Relaxed surfaces of Pt4Co5Mn (P21/m)

Miller indices refer to the conventional cell with roughly a = 5.3 Å, b = 21.5 Å, c = 5.4 Å, beta = 119.9°. A slab's termination, or an adsorbate's site, needn't be the most stable one. Unless it was free, the lattice is the bulk crystal's, which may come from another functional.

A (010) slab (20 Co, 4 Mn and 16 Pt atoms, net moment 61 μB), relaxed in r2SCAN with the first 21 atoms held:
40
Lattice="5.2783 0 0 2.5881 4.6419 0 0 0 33.5511" pbc="T T F"
Co 1.23 0.698 11.345
Pt 2.636 1.571 13.42
Mn 5.287 1.567 13.526
Co 3.913 3.915 13.482
Pt 6.543 3.887 13.51
Pt 0.059 0.058 15.692
Co 2.647 0.062 15.692
Co 1.373 2.36 15.692
Pt 3.993 2.415 15.692
Mn 5.287 1.567 17.859
Co 3.913 3.915 17.903
Pt 6.543 3.887 17.875
Pt 2.636 1.571 17.965
Co 1.23 0.698 20.04
Co 2.6 3.217 20.033
Co 4.032 0.688 20.077
Pt 5.224 3.055 20.076
Pt 2.643 1.587 22.027
Co 3.834 3.954 22.027
Co 5.267 1.425 22.071
Co 6.637 3.944 22.064
Mn 2.561 3.018 6.985
Pt 1.232 0.69 7.161
Pt 5.196 3.032 7.262
Co 3.934 0.69 7.363
Co 5.268 1.448 9.328
Co 3.818 3.949 9.339
Co 6.649 3.922 9.316
Pt 2.621 1.598 9.354
Co 4.028 0.69 11.306
Pt 5.215 3.059 11.305
Co 2.602 3.209 11.358
Pt 5.253 3.078 24.106
Co 4.008 0.743 24.206
Pt 1.341 0.775 24.237
Mn 2.611 3.088 24.255
Co 5.232 4.528 26.262
Pt 3.875 2.203 26.397
Co 6.529 2.248 26.384
Pt 2.54 4.541 26.438
